Relaxed structures: ScOBr on GaS

In the stack, the two sheets are strained by up to about 3% to share a cell.

The stack (Br12Ga16O12S16Sc12), relaxed in r2SCAN+rVV10:
68
Lattice="7.1253 0 0 -3.5627 12.1179 0 0 0 27.9069" pbc="T T F"
S 0.002 2.026 6.982
S 3.565 2.026 6.982
S 1.782 5.053 6.982
S 5.344 5.053 6.982
S 0.002 8.086 6.98
S 3.565 8.086 6.98
S -1.781 11.113 6.983
S 1.782 11.113 6.983
Ga 1.785 3.019 8.08
Ga 5.347 3.019 8.08
Ga 0.002 6.05 8.078
Ga 3.565 6.05 8.078
Ga -1.777 9.077 8.079
Ga 1.785 9.077 8.079
Ga -3.56 12.109 8.08
Ga 0.003 12.109 8.08
Ga 1.784 3.018 10.521
Ga 5.347 3.018 10.521
Ga 0.001 6.054 10.513
Ga 3.564 6.054 10.513
Ga -1.778 9.077 10.516
Ga 1.785 9.077 10.516
Ga 0.001 12.11 10.521
Ga 3.564 12.11 10.52
S 0.002 2.028 11.626
S 3.565 2.028 11.626
S 1.78 5.06 11.605
S 5.342 5.06 11.605
S 0.005 8.086 11.613
S 3.568 8.086 11.613
S -1.783 11.109 11.611
S 1.78 11.109 11.611
Br 2.091 0.179 15.119
Br 5.654 0.179 15.119
Br 2.093 4.202 15.123
Br 5.656 4.202 15.123
Br -1.478 8.251 15.112
Br 2.085 8.251 15.112
Sc 0.308 0.172 17.097
Sc 3.871 0.172 17.097
Sc 0.31 4.21 17.099
Sc 3.872 4.21 17.099
Sc 0.307 8.25 17.095
Sc 3.87 8.25 17.095
O 0.309 2.191 17.713
O 3.871 2.191 17.713
O 0.308 6.231 17.71
O 3.871 6.231 17.71
O 0.308 10.27 17.712
O 3.871 10.27 17.712
O 2.09 0.171 18.289
O 5.652 0.171 18.289
O 2.09 4.211 18.292
O 5.653 4.211 18.292
O -1.474 8.25 18.288
O 2.089 8.25 18.288
Sc 2.089 2.191 18.905
Sc 5.651 2.191 18.905
Sc -1.473 6.23 18.904
Sc 2.089 6.23 18.904
Sc -1.472 10.27 18.904
Sc 2.091 10.27 18.904
Br 0.308 2.191 20.883
Br 3.87 2.191 20.883
Br 0.308 6.231 20.884
Br 3.871 6.231 20.884
Br 0.308 10.271 20.883
Br 3.871 10.271 20.883
